Relaxed point defects in CdMg15O16 (P4/mmm)

Each is one defect in a periodic cell, named by the atoms that it adds and removes. Nearby atoms may have rearranged, and its site needn't be the most stable one. Unless it was free, the lattice is the bulk crystal's, which may come from another functional.

Mg in place of one O atom (Cd4Mg61O63, charge -1, atomic moments summing to 0.6 μB), loosely relaxed in r2SCAN:
128
Lattice="8.5126 0 0 0 8.5126 0 0 0 16.9869" pbc="T T T"
Cd 4.493 0.176 0.009
Mg 2.123 2.096 0.019
O 2.023 4.27 0.009
O 0.047 6.353 0.01
Mg 2.105 6.392 0.003
Mg 6.476 6.365 0.025
Cd 0.119 0.147 0.27
O 3.989 2.254 0.497
O 6.298 4.536 0.535
Mg 5.856 2.688 0.748
Mg 2.094 4.264 2.206
Mg 0.008 6.364 2.211
O 2.126 6.409 2.207
Mg 4.259 6.41 2.204
Mg 2.15 0.002 2.297
O 6.39 6.532 2.326
O 4.249 0.023 2.41
Mg 6.388 0.065 2.433
O 2.028 2.121 2.366
Mg 8.479 2.131 2.414
O 4.222 4.294 2.423
O 8.507 4.268 2.398
Mg 4.067 2.148 2.475
O 6.347 2.189 2.51
Mg 6.398 4.466 2.474
O 8.507 8.471 2.509
Mg 2.125 6.386 4.334
Mg 2.078 2.143 4.414
Mg 0.017 4.284 4.407
O 2.113 4.276 4.397
Mg 4.221 4.303 4.403
O 0.005 6.38 4.405
O 4.247 6.409 4.393
Mg 6.385 6.45 4.403
Mg 0.013 8.496 4.45
O 2.132 8.51 4.408
Mg 4.241 8.504 4.418
O 6.372 0.03 4.462
O 4.212 2.144 4.458
O 8.496 2.142 4.455
Mg 6.364 2.166 4.463
O 6.379 4.32 4.454
Mg 2.128 4.271 6.434
Mg 0.012 6.381 6.438
O 2.132 6.388 6.441
Mg 4.25 6.391 6.433
Mg 2.136 8.505 6.441
O 4.253 0.002 6.464
Mg 6.381 0.005 6.463
Mg 0.001 2.137 6.46
O 2.12 2.132 6.458
Mg 4.241 2.137 6.456
O 6.379 2.144 6.471
O 0.004 4.263 6.461
O 4.251 4.269 6.454
Mg 6.384 4.283 6.454
O 6.386 6.4 6.458
O 0.007 8.511 6.468
O 0.014 2.125 8.484
Mg 2.141 2.125 8.481
O 4.264 2.126 8.484
Mg 6.393 2.125 8.481
Mg 0.017 4.26 8.482
O 2.14 4.257 8.485
Mg 4.26 4.261 8.48
O 6.394 4.254 8.483
O 0.014 6.381 8.486
Mg 2.14 6.381 8.486
O 4.263 6.38 8.487
Mg 6.393 6.379 8.482
Mg 0.018 8.502 8.487
O 2.139 8.505 8.488
Mg 4.259 8.502 8.487
O 6.394 8.505 8.486
Mg 0.047 2.115 10.501
O 2.164 2.118 10.51
Mg 4.271 2.115 10.509
O 6.409 2.104 10.488
O 4.274 4.247 10.512
Mg 6.404 4.245 10.506
O 0.03 4.254 10.505
Mg 2.157 4.256 10.532
Mg 0.031 6.379 10.531
O 2.149 6.375 10.539
Mg 4.266 6.369 10.539
O 6.404 6.354 10.511
O 0.03 8.496 10.515
Mg 2.149 8.493 10.538
O 4.27 8.492 10.515
Mg 6.406 8.469 10.508
O 0.091 2.118 12.485
O 4.281 2.102 12.526
Mg 6.428 2.079 12.467
O 6.418 4.213 12.514
Mg 0.055 4.28 12.53
O 6.413 8.423 12.498
Mg 2.211 2.111 12.562
O 2.174 4.241 12.58
Mg 4.276 4.251 12.564
Mg 6.422 6.293 12.563
O 0.039 6.376 12.578
Mg 2.15 6.371 12.649
O 4.274 6.357 12.59
Mg 0.058 8.469 12.571
O 2.164 8.496 12.593
Mg 4.26 8.469 12.558
O 6.45 2.024 14.37
Mg 0.207 2.169 14.43
O 0.078 4.26 14.501
Mg 6.385 8.256 14.465
O 0.032 0.05 14.57
Mg 4.349 2.082 14.57
Mg 6.456 4.147 14.576
O 4.289 4.206 14.565
O 6.409 6.208 14.629
O 4.291 8.483 14.557
O 2.234 2.124 14.719
Mg 2.136 4.256 14.73
Mg 4.286 6.384 14.746
Mg 0.024 6.352 14.83
O 2.163 6.358 14.767
Mg 2.169 8.491 14.785
Mg 6.999 1.486 16.084
O 6.52 8.177 16.415
Cd 4.203 4.332 16.818
Cd 8.329 3.767 16.887
O 2.281 8.477 16.905
O 4.243 6.468 16.983

Cd in place of one O atom (Cd5Mg60O63, charge +2), loosely relaxed in r2SCAN:
128
Lattice="8.5126 0 0 0 8.5126 0 0 0 16.9869" pbc="T T T"
O 6.53 0.049 0.003
O 4.248 2.109 0.018
O 2.13 4.233 0.027
O 6.37 4.243 0.036
O 4.252 6.403 0.034
Mg 2.327 2.184 0.05
Mg 6.161 2.204 0.067
Cd 0.033 7.721 0.698
O 2.021 6.406 2.132
O 6.471 6.399 2.144
O 2.138 2.139 2.176
O 6.356 2.143 2.177
Mg 2.142 4.25 2.24
Mg 6.357 4.251 2.243
Mg 4.254 6.387 2.225
Mg 2.165 0.043 2.315
Mg 6.346 0.037 2.302
Mg 4.247 2.147 2.297
O 4.249 4.279 2.316
O 4.249 8.512 2.316
Mg 8.506 2.168 2.417
O 8.507 4.193 2.37
O 8.5 0.153 2.493
Mg 8.498 6.119 2.546
O 6.366 0.006 4.349
O 4.249 2.138 4.333
O 2.119 4.274 4.324
O 6.383 4.274 4.326
O 4.249 6.396 4.303
O 2.134 0.006 4.35
Mg 4.253 0.004 4.385
Mg 2.138 2.142 4.387
Mg 6.362 2.142 4.384
O 8.507 2.146 4.405
Mg 4.251 4.273 4.366
Mg 2.147 6.396 4.393
Mg 6.352 6.397 4.394
O 8.507 6.378 4.427
Mg 8.506 0.013 4.457
Mg 8.508 4.212 4.457
Mg 2.134 0.011 6.446
O 4.251 0.009 6.42
Mg 6.369 0.011 6.447
O 8.508 0.011 6.448
O 2.13 2.142 6.418
Mg 4.251 2.141 6.433
O 6.373 2.142 6.417
Mg 2.133 4.27 6.44
O 4.251 4.273 6.409
Mg 6.37 4.27 6.44
O 8.508 4.265 6.448
O 2.135 6.396 6.423
Mg 4.252 6.396 6.443
O 6.369 6.396 6.423
Mg 8.507 2.137 6.465
Mg 8.508 6.391 6.466
O 2.128 0.014 8.491
Mg 4.252 0.014 8.496
O 6.376 0.014 8.491
Mg 8.508 0.012 8.498
Mg 2.133 2.144 8.488
O 4.252 2.144 8.479
Mg 6.371 2.144 8.486
O 8.508 2.144 8.49
O 2.13 4.275 8.487
Mg 4.252 4.274 8.491
O 6.375 4.274 8.487
Mg 8.508 4.278 8.495
Mg 2.13 6.4 8.499
O 4.252 6.401 8.495
Mg 6.374 6.4 8.499
O 8.509 6.403 8.492
Mg 2.128 0.016 10.548
Mg 6.377 0.016 10.547
O 8.509 0.013 10.545
O 2.138 2.146 10.543
Mg 4.253 2.147 10.531
O 6.367 2.146 10.542
Mg 8.509 2.148 10.51
Mg 2.133 4.281 10.541
Mg 6.372 4.28 10.541
O 8.509 4.296 10.534
Mg 8.509 6.418 10.54
O 4.253 0.02 10.565
O 4.253 4.277 10.557
O 2.126 6.407 10.571
Mg 4.253 6.406 10.555
O 6.38 6.407 10.571
O 8.508 2.152 12.5
Mg 8.508 4.337 12.53
Mg 4.253 0.016 12.611
O 6.384 0.029 12.649
Mg 8.51 0.013 12.573
Mg 2.165 2.146 12.566
O 4.253 2.145 12.634
Mg 6.342 2.146 12.566
O 2.127 4.274 12.629
Mg 4.253 4.284 12.597
O 6.378 4.273 12.63
Mg 2.138 6.412 12.624
O 4.253 6.41 12.644
Mg 6.369 6.412 12.623
O 8.509 6.428 12.643
O 2.122 0.029 12.651
Mg 0.009 2.308 14.35
O 4.255 4.265 14.646
O 8.509 4.262 14.558
Mg 2.112 0.022 14.724
O 4.254 0.037 14.674
Mg 6.392 0.018 14.716
O 8.509 0.081 14.653
Mg 4.252 2.147 14.678
Mg 2.122 4.274 14.69
Mg 6.387 4.277 14.694
Mg 4.254 6.409 14.689
Mg 8.508 6.363 14.68
O 2.114 2.162 14.79
O 6.393 2.16 14.802
O 2.159 6.4 14.797
O 6.346 6.402 14.795
Cd 8.476 1.327 16.493
O 8.501 6.054 16.632
Cd 4.248 4.278 16.941
Mg 2.154 6.268 16.88
Mg 6.365 6.285 16.89
O 1.99 0.065 16.967
Cd 8.507 3.898 16.974
Cd 4.259 8.494 16.966

Cd in place of one O atom (Cd5Mg60O63, charge +4), loosely relaxed in r2SCAN:
128
Lattice="8.5126 0 0 0 8.5126 0 0 0 16.9869" pbc="T T T"
O 2.086 0.073 0.034
O 6.426 0.075 0.02
O 1.945 4.128 0.009
O 4.261 6.37 0.031
Mg 2.38 2.08 0.099
Mg 6.159 2.074 0.076
Cd 8.476 5.006 0.74
O 2.118 2.103 2.134
O 6.397 2.103 2.135
O 6.503 6.349 2.067
O 2.021 6.36 2.085
Mg 4.256 6.365 2.236
Mg 2.146 0.003 2.277
Mg 6.37 0.006 2.276
O 8.512 0.079 2.322
Mg 4.261 2.103 2.328
Mg 2.156 4.206 2.333
O 4.26 4.232 2.28
O 4.26 8.492 2.277
Mg 6.35 4.194 2.353
Mg -0.001 2.07 2.499
O 0.003 4.047 2.509
Mg 0.008 6.668 2.553
O 4.256 2.109 4.323
O 2.143 4.243 4.343
O 6.369 4.243 4.349
O 4.259 6.367 4.278
O 2.122 8.49 4.312
O 6.391 8.487 4.312
O -0.001 2.095 4.431
Mg 2.146 2.109 4.428
Mg 6.366 2.106 4.431
Mg 4.254 4.248 4.405
Mg 2.154 6.366 4.419
Mg 6.361 6.366 4.424
O 8.511 6.39 4.419
Mg 4.257 8.484 4.381
Mg 0 0.03 4.487
Mg 0.002 4.243 4.481
O 2.138 2.109 6.424
O 6.373 2.108 6.425
O -0.001 4.246 6.45
O 4.255 4.246 6.418
O 2.14 6.371 6.421
O 6.371 6.37 6.424
O 4.256 8.49 6.403
Mg 4.255 2.11 6.454
Mg 8.512 2.115 6.482
Mg 2.139 4.244 6.464
Mg 6.372 4.243 6.465
Mg -0.001 6.374 6.482
Mg 4.255 6.37 6.462
Mg 2.139 8.492 6.46
Mg 6.372 8.492 6.461
O 8.511 8.496 6.454
Mg 2.138 2.111 8.485
O 4.255 2.109 8.483
Mg 6.371 2.11 8.486
O 8.511 2.111 8.483
O 2.133 4.244 8.494
Mg 4.255 4.242 8.497
O 6.377 4.243 8.495
Mg 8.511 4.246 8.497
Mg 2.134 6.367 8.5
O 4.255 6.368 8.502
Mg 6.376 6.367 8.502
O 8.512 6.364 8.495
O 2.135 8.49 8.491
Mg 4.255 8.492 8.494
O 6.374 8.49 8.493
Mg 8.511 8.485 8.494
O 2.147 2.109 10.535
Mg 4.253 2.11 10.513
O 6.359 2.108 10.538
Mg 8.509 2.108 10.473
Mg 2.133 4.244 10.53
Mg 6.375 4.243 10.532
O 8.511 4.248 10.546
Mg 8.511 6.35 10.522
Mg 4.254 6.365 10.549
Mg 2.136 8.486 10.525
Mg 6.372 8.486 10.527
O 8.511 8.47 10.531
O 4.253 4.234 10.578
O 2.13 6.364 10.583
O 6.378 6.363 10.582
O 4.253 8.497 10.577
O -0.001 2.105 12.449
Mg 2.155 2.116 12.508
Mg 6.339 2.115 12.516
Mg 8.51 4.249 12.547
Mg 8.51 8.409 12.499
Mg 4.252 4.24 12.603
O 8.511 6.349 12.647
Mg 2.141 6.358 12.607
Mg 6.366 6.355 12.605
Mg 4.25 8.492 12.598
O 2.122 0.005 12.659
O 4.246 2.11 12.693
O 2.131 4.214 12.667
O 6.375 4.216 12.665
O 4.252 6.365 12.671
O 6.382 8.511 12.653
Mg 8.478 1.878 14.248
O 8.507 4.237 14.617
O 8.505 8.487 14.598
O 4.248 0.025 14.694
Mg 4.281 2.117 14.714
O 4.252 4.201 14.712
Mg 2.115 4.268 14.693
Mg 6.402 4.257 14.696
Mg 4.252 6.363 14.69
Mg 8.509 6.379 14.665
Mg 2.119 8.482 14.684
Mg 6.379 8.477 14.674
O 2.17 6.375 14.831
O 6.336 6.374 14.833
O 6.516 2.091 14.892
O 1.936 2.106 14.96
Cd 0.051 2.981 16.348
O 0.002 6.655 16.629
O 4.265 2.131 16.941
Mg 2.134 6.467 16.903
Mg 6.368 6.505 16.891
Cd 0.001 0.23 16.954
O 6.587 4.066 16.953
Cd 4.269 4.275 16.98
Cd 4.252 8.478 16.965

Cd in place of one O atom (Cd5Mg60O63, charge -2), loosely relaxed in r2SCAN:
128
Lattice="8.5126 0 0 0 8.5126 0 0 0 16.9869" pbc="T T T"
O 2.093 4.312 0.016
O 0.073 6.326 0.038
O 4.227 6.463 0.026
Mg 6.423 6.322 0.1
Cd 0.021 0.063 0.17
O 3.82 2.266 0.575
O 6.236 4.53 0.655
Mg 5.588 2.776 1.005
Mg 2.106 4.256 2.178
Mg 0.017 6.386 2.241
O 2.13 6.403 2.234
Mg 4.255 6.391 2.185
Mg 2.105 8.509 2.245
O 4.213 0.021 2.434
Mg 6.382 0.093 2.405
O 1.935 2.115 2.421
Mg 8.431 2.135 2.398
O 0.007 4.291 2.439
O 6.388 6.547 2.376
Mg 3.917 2.083 2.54
O 4.217 4.231 2.464
Mg 6.448 4.48 2.549
O 0 8.467 2.508
O 6.363 2.2 2.608
Mg 2.129 6.385 4.333
Mg 2.031 2.137 4.446
Mg 0.031 4.284 4.428
O 2.113 4.273 4.425
Mg 4.215 4.289 4.419
O 0.007 6.385 4.426
O 4.244 6.399 4.41
Mg 6.379 6.466 4.419
Mg 0.009 8.501 4.448
O 2.122 8.505 4.424
Mg 4.228 8.49 4.424
O 6.363 0.03 4.475
O 4.181 2.127 4.491
O 8.478 2.144 4.485
Mg 6.351 2.156 4.508
O 6.382 4.332 4.496
Mg 2.133 4.27 6.443
Mg 0.017 6.383 6.441
Mg 4.251 6.386 6.437
Mg 2.135 8.499 6.443
Mg 6.381 0.001 6.468
Mg -0.001 2.135 6.472
O 2.115 2.128 6.479
Mg 4.231 2.129 6.465
O 6.374 2.141 6.493
O 0.01 4.264 6.475
O 4.254 4.264 6.468
Mg 6.389 4.287 6.465
O 2.136 6.385 6.452
O 6.389 6.404 6.47
O 0.006 8.511 6.474
O 4.254 8.508 6.474
O 0.021 2.122 8.485
Mg 2.147 2.121 8.486
O 4.269 2.121 8.482
Mg 6.399 2.121 8.482
Mg 0.03 4.258 8.48
O 2.152 4.254 8.483
Mg 4.27 4.258 8.481
O 6.405 4.255 8.479
O 0.025 6.379 8.482
Mg 2.152 6.379 8.483
O 4.274 6.377 8.484
Mg 6.402 6.381 8.481
Mg 0.027 8.5 8.482
O 2.149 8.502 8.485
Mg 4.269 8.498 8.486
O 6.404 8.502 8.486
Mg 0.068 2.107 10.498
O 2.177 2.113 10.498
Mg 4.279 2.109 10.504
O 6.425 2.099 10.466
O 0.048 4.245 10.482
O 4.292 4.244 10.494
Mg 6.42 4.249 10.492
Mg 2.178 4.252 10.523
Mg 0.052 6.376 10.518
O 2.171 6.371 10.516
Mg 4.282 6.371 10.532
O 6.419 6.356 10.494
O 0.047 8.493 10.492
Mg 2.172 8.49 10.531
O 4.291 8.49 10.5
Mg 6.422 8.464 10.505
Mg 6.45 2.077 12.427
O 0.113 2.101 12.475
O 4.295 2.097 12.502
O 2.201 4.237 12.54
O 6.436 4.203 12.471
Mg 0.08 4.272 12.493
Mg 4.298 4.252 12.534
O 0.069 6.37 12.524
O 6.437 8.427 12.488
Mg 0.086 8.453 12.536
Mg 2.219 2.102 12.571
Mg 6.442 6.315 12.556
Mg 2.178 6.372 12.64
O 4.292 6.36 12.561
O 2.195 8.492 12.555
Mg 4.291 8.467 12.553
O 6.477 2.005 14.307
O 0.119 4.284 14.421
Mg 0.155 2.118 14.458
O 4.299 4.187 14.494
Mg 6.503 4.151 14.523
O 6.43 6.188 14.547
Mg 6.477 8.401 14.52
O 0.113 8.475 14.499
O 4.291 8.508 14.537
Mg 4.398 2.073 14.552
O 2.231 2.124 14.706
Mg 2.142 4.257 14.682
O 2.204 6.356 14.743
Mg 4.356 6.433 14.739
Mg 0.014 6.37 14.763
Mg 2.19 8.484 14.778
Cd 7.043 1.927 16.446
O 6.482 8.039 16.39
Cd 4.244 4.305 16.684
Mg 2.025 2.104 16.929
Cd 8.386 4.065 16.87
O 2.256 8.49 16.912
Cd 4.543 0.247 16.98
Mg 2.154 6.41 16.977

Cd in place of one O atom (Cd5Mg60O63, charge +1, atomic moments summing to 0.7 μB), loosely relaxed in r2SCAN:
128
Lattice="8.5126 0 0 0 8.5126 0 0 0 16.9869" pbc="T T T"
O 4.247 2.131 0.041
O 4.259 6.395 0.028
Mg 2.319 2.169 0.064
Mg 6.168 2.203 0.07
O 2.131 4.248 0.051
O 6.362 4.259 0.059
Cd 0.049 7.794 0.645
O 2.139 2.117 2.197
O 6.365 2.121 2.193
Mg 2.13 4.248 2.239
Mg 6.37 4.25 2.24
O 2.052 6.392 2.171
Mg 4.255 6.379 2.225
O 6.447 6.39 2.175
Mg 2.159 0.013 2.328
Mg 6.361 0.01 2.316
Mg 4.251 2.135 2.3
O 4.249 4.263 2.329
O 4.255 8.505 2.343
Mg 8.51 2.1 2.397
O 8.508 4.193 2.371
Mg 8.5 6.166 2.535
O 8.496 0.03 2.595
O 4.252 2.132 4.348
O 2.122 4.259 4.339
O 6.379 4.258 4.339
O 4.251 6.385 4.326
Mg 2.138 2.132 4.38
Mg 6.365 2.131 4.378
O 8.508 2.132 4.409
Mg 8.508 4.205 4.438
Mg 4.251 4.264 4.364
O 8.507 6.344 4.448
Mg 2.147 6.382 4.386
Mg 6.354 6.384 4.387
O 2.145 8.509 4.38
Mg 4.255 8.508 4.393
O 6.358 8.51 4.382
Mg 8.507 8.502 4.501
O 4.251 0.004 6.437
O 2.129 2.136 6.424
Mg 4.252 2.137 6.432
O 6.374 2.136 6.424
Mg 2.132 4.264 6.435
O 4.251 4.267 6.417
Mg 6.371 4.264 6.435
O 2.133 6.389 6.431
Mg 4.251 6.389 6.44
O 6.369 6.388 6.431
Mg 2.14 0.005 6.452
Mg 6.363 0.005 6.453
O 8.508 0.002 6.468
Mg 8.507 2.136 6.464
O 8.508 4.253 6.45
Mg 8.507 6.373 6.47
O 2.128 0.013 8.497
Mg 4.252 0.011 8.5
O 6.375 0.013 8.497
Mg 8.508 0.009 8.501
Mg 2.132 2.143 8.487
O 4.251 2.143 8.482
Mg 6.37 2.143 8.487
O 8.507 2.142 8.49
O 2.128 4.273 8.488
Mg 4.252 4.273 8.488
O 6.375 4.272 8.488
Mg 8.507 4.275 8.491
Mg 2.13 6.398 8.499
O 4.251 6.398 8.496
Mg 6.373 6.398 8.499
O 8.508 6.399 8.495
O 8.508 0.018 10.541
O 2.135 2.149 10.539
Mg 4.251 2.148 10.532
O 6.367 2.149 10.54
Mg 8.507 2.151 10.507
Mg 2.133 4.283 10.541
O 4.251 4.28 10.548
Mg 6.37 4.283 10.541
O 8.507 4.298 10.524
Mg 8.508 6.423 10.539
Mg 2.128 0.018 10.552
O 4.251 0.019 10.561
Mg 6.375 0.018 10.552
O 2.125 6.409 10.565
Mg 4.252 6.407 10.556
O 6.378 6.409 10.565
O 8.507 2.167 12.485
Mg 8.507 4.353 12.516
O 2.123 0.032 12.639
Mg 4.251 0.021 12.61
O 6.381 0.032 12.636
Mg 8.508 0.027 12.577
Mg 2.162 2.152 12.574
O 4.249 2.155 12.61
Mg 6.338 2.153 12.575
O 2.129 4.285 12.611
Mg 4.251 4.292 12.593
O 6.373 4.286 12.612
Mg 2.133 6.421 12.629
O 4.252 6.414 12.634
Mg 6.371 6.421 12.629
O 8.508 6.444 12.624
Mg 8.51 2.346 14.343
O 8.508 4.311 14.51
O 4.255 0.042 14.639
O 8.506 0.113 14.618
O 4.25 4.278 14.629
Mg 2.113 0.038 14.737
Mg 6.39 0.039 14.727
O 2.132 2.186 14.748
Mg 4.249 2.152 14.666
O 6.359 2.185 14.742
Mg 2.119 4.285 14.684
Mg 6.382 4.286 14.687
Mg 4.254 6.422 14.695
Mg 8.507 6.387 14.691
O 2.154 6.398 14.782
O 6.35 6.403 14.782
Cd 8.476 1.38 16.501
O 8.499 6.04 16.659
O 2.086 0.043 16.899
O 6.46 0.06 16.922
Cd 8.505 3.902 16.944
Cd 4.246 4.283 16.934
Mg 2.15 6.298 16.886
Mg 6.379 6.305 16.898
Cd 4.27 8.497 16.972

Cd in place of one O atom (Cd5Mg60O63, charge +3, atomic moments summing to 0.8 μB), loosely relaxed in r2SCAN:
128
Lattice="8.5126 0 0 0 8.5126 0 0 0 16.9869" pbc="T T T"
O 2.11 0.048 0.033
O 6.402 0.051 0.022
O 1.965 4.165 0.002
O 4.257 6.369 0.034
Mg 2.363 2.069 0.083
Mg 6.171 2.078 0.061
Cd 8.48 5.014 0.713
O 2.026 6.364 2.112
O 6.493 6.356 2.101
O 2.135 2.108 2.157
O 6.382 2.109 2.156
Mg 4.254 6.371 2.234
Mg 2.147 0.003 2.267
Mg 6.367 0.005 2.263
O -0.001 0.071 2.348
Mg 4.26 2.104 2.316
Mg 2.159 4.211 2.322
O 4.257 4.242 2.299
Mg 6.344 4.203 2.333
O 4.258 8.489 2.297
Mg 8.512 2.08 2.462
O 0.003 4.076 2.504
Mg 0.006 6.657 2.549
O 4.257 2.111 4.33
O 2.141 4.245 4.348
O 4.257 6.368 4.293
O 2.124 8.491 4.322
O 6.389 8.49 4.32
O 0 2.102 4.419
Mg 2.146 2.111 4.411
Mg 6.367 2.109 4.412
Mg 4.254 4.248 4.396
O 6.371 4.245 4.35
Mg 2.153 6.367 4.409
Mg 6.36 6.368 4.41
O 8.512 6.389 4.424
Mg 4.257 8.488 4.376
Mg -0.001 0.035 4.47
Mg 0 4.242 4.472
O 2.136 2.11 6.424
Mg 4.255 2.11 6.447
O 6.375 2.109 6.424
O 4.255 4.244 6.421
O 2.139 6.37 6.424
O 6.372 6.37 6.425
O 4.256 8.491 6.408
Mg -0.001 2.115 6.475
O -0.001 4.244 6.451
Mg 2.138 4.243 6.458
Mg 6.372 4.242 6.458
Mg -0.001 6.375 6.477
Mg 4.256 6.369 6.454
Mg 2.138 8.494 6.452
Mg 6.374 8.493 6.453
O 8.512 8.498 6.451
Mg 2.137 2.109 8.49
O 4.255 2.109 8.484
Mg 6.372 2.109 8.49
O 8.511 2.109 8.487
O 2.132 4.24 8.494
Mg 4.255 4.24 8.499
O 6.378 4.24 8.495
Mg 8.511 4.244 8.5
Mg 2.133 6.365 8.502
O 4.255 6.366 8.5
Mg 6.377 6.365 8.502
O 8.511 6.363 8.495
O 2.134 8.49 8.491
Mg 4.255 8.491 8.495
O 6.376 8.49 8.492
Mg 8.511 8.485 8.496
O 2.143 2.106 10.542
Mg 4.253 2.107 10.526
O 6.364 2.106 10.543
Mg 8.51 2.105 10.49
Mg 2.132 4.239 10.54
Mg 6.377 4.239 10.541
O 8.511 4.244 10.547
Mg 8.511 6.348 10.532
Mg 2.135 8.484 10.535
Mg 6.373 8.484 10.536
O 8.511 8.469 10.535
O 4.254 4.234 10.572
O 2.129 6.36 10.577
Mg 4.255 6.361 10.552
O 6.38 6.359 10.577
O 4.254 8.491 10.567
Mg 2.159 2.11 12.544
Mg 6.34 2.11 12.545
O 8.51 2.103 12.47
Mg 8.511 8.417 12.518
Mg 4.254 4.237 12.607
Mg 8.51 4.241 12.56
O 8.511 6.339 12.649
Mg 2.14 6.354 12.615
Mg 6.368 6.352 12.615
O 2.125 8.5 12.643
Mg 4.252 8.485 12.598
O 6.381 8.497 12.641
O 4.25 2.108 12.662
O 2.126 4.22 12.659
O 6.382 4.22 12.659
O 4.254 6.359 12.657
Mg 8.49 1.912 14.292
O 8.51 4.185 14.647
O 8.509 8.496 14.579
O 4.251 0.003 14.672
Mg 4.257 2.111 14.695
Mg 2.117 4.247 14.705
O 4.253 4.212 14.693
Mg 6.396 4.24 14.71
Mg 4.253 6.36 14.686
Mg 8.511 6.386 14.676
Mg 2.122 8.487 14.683
Mg 6.381 8.486 14.679
O 6.446 2.091 14.835
O 2.164 6.368 14.815
O 6.344 6.369 14.816
O 2.047 2.098 14.863
Cd 0.041 2.94 16.433
O 0.002 6.682 16.634
Mg 2.137 6.473 16.897
Mg 6.363 6.494 16.888
Cd -0.001 0.283 16.966
O 4.263 2.135 16.977
O 6.543 4.136 16.963
Cd 4.257 4.275 16.973
Cd 4.255 8.482 16.955

Cd in place of one O atom (Cd5Mg60O63, charge -1, atomic moments summing to 0.6 μB), loosely relaxed in r2SCAN:
128
Lattice="8.5126 0 0 0 8.5126 0 0 0 16.9869" pbc="T T T"
O 2.072 4.292 0.009
O 0.062 6.35 0.001
Mg 6.429 6.358 0.017
O 4.236 6.463 0.004
Cd 0.076 0.107 0.114
O 3.858 2.258 0.559
O 6.27 4.576 0.619
Mg 5.582 2.857 1.035
Mg 2.118 4.253 2.204
Mg 0.018 6.406 2.232
O 2.135 6.394 2.208
Mg 4.268 6.395 2.188
Mg 2.108 8.498 2.257
O 4.226 0.014 2.409
Mg 6.379 0.07 2.41
O 1.952 2.112 2.392
Mg 8.446 2.138 2.416
O 4.269 4.208 2.422
O 0.008 4.295 2.414
O 6.395 6.553 2.366
O 8.501 8.492 2.447
Mg 3.929 2.058 2.533
Mg 6.468 4.533 2.535
O 6.382 2.151 2.563
Mg 2.133 6.382 4.333
Mg 2.044 2.133 4.438
Mg 0.033 4.285 4.422
O 2.124 4.269 4.396
Mg 4.233 4.28 4.405
O 0.013 6.391 4.401
O 4.249 6.391 4.387
Mg 6.384 6.465 4.423
Mg 0.008 8.5 4.426
O 2.122 8.502 4.4
Mg 4.236 8.486 4.42
O 6.372 0.024 4.464
O 4.192 2.122 4.476
O 8.489 2.14 4.466
Mg 6.359 2.152 4.486
O 6.391 4.322 4.477
Mg 2.137 4.268 6.437
Mg 0.019 6.384 6.437
O 2.138 6.383 6.438
Mg 4.253 6.383 6.433
Mg 2.134 8.497 6.438
Mg 6.386 0.001 6.466
Mg -0.001 2.131 6.465
O 2.117 2.126 6.464
Mg 4.238 2.127 6.465
O 6.377 2.138 6.482
O 0.014 4.264 6.462
O 4.256 4.263 6.454
Mg 6.39 4.281 6.463
O 6.391 6.4 6.461
O 0.01 8.508 6.462
O 4.254 8.504 6.462
O 0.02 2.12 8.481
Mg 2.146 2.119 8.482
O 4.269 2.12 8.484
Mg 6.399 2.119 8.484
Mg 0.027 4.257 8.48
O 2.149 4.253 8.481
Mg 4.267 4.257 8.478
O 6.403 4.253 8.482
O 0.023 6.377 8.482
Mg 2.149 6.377 8.483
O 4.271 6.376 8.483
Mg 6.401 6.378 8.482
Mg 0.026 8.497 8.483
O 2.147 8.5 8.484
Mg 4.267 8.495 8.484
O 6.403 8.5 8.485
Mg 0.063 2.107 10.497
O 2.174 2.111 10.506
Mg 4.278 2.108 10.505
O 6.422 2.099 10.479
O 0.044 4.245 10.498
Mg 2.168 4.25 10.525
O 4.286 4.245 10.502
Mg 6.419 4.249 10.5
Mg 0.045 6.369 10.525
O 2.166 6.369 10.531
Mg 4.282 6.37 10.533
O 6.417 6.355 10.509
O 0.043 8.487 10.507
Mg 2.168 8.488 10.533
O 4.287 8.488 10.51
Mg 6.42 8.462 10.509
Mg 6.445 2.073 12.44
O 0.109 2.099 12.483
O 4.29 2.097 12.514
Mg 4.292 4.247 12.534
O 6.433 4.221 12.494
Mg 0.068 4.261 12.52
O 6.434 8.423 12.513
Mg 2.212 2.099 12.566
O 2.186 4.233 12.566
Mg 6.437 6.322 12.576
O 0.06 6.356 12.561
Mg 2.174 6.366 12.634
O 4.293 6.36 12.583
Mg 0.074 8.447 12.551
O 2.191 8.487 12.58
Mg 4.295 8.47 12.559
O 6.481 2.016 14.316
Mg 0.146 2.09 14.452
Mg 4.388 2.076 14.546
O 0.08 4.246 14.491
O 4.308 4.189 14.509
Mg 6.476 4.156 14.521
O 0.095 8.464 14.533
O 6.423 6.224 14.642
Mg 6.467 8.391 14.56
O 4.304 8.504 14.565
O 2.223 2.117 14.726
Mg 2.13 4.243 14.683
Mg 4.323 6.42 14.719
O 2.195 6.344 14.753
Mg 0.037 6.355 14.763
Mg 2.191 8.478 14.757
Cd 6.984 1.935 16.429
O 6.48 8.155 16.511
Cd 4.228 4.321 16.684
Mg 2.057 2.119 16.943
Cd 8.387 4.074 16.941
O 2.254 8.478 16.925
Cd 4.477 0.229 16.981
Mg 2.145 6.399 16.975
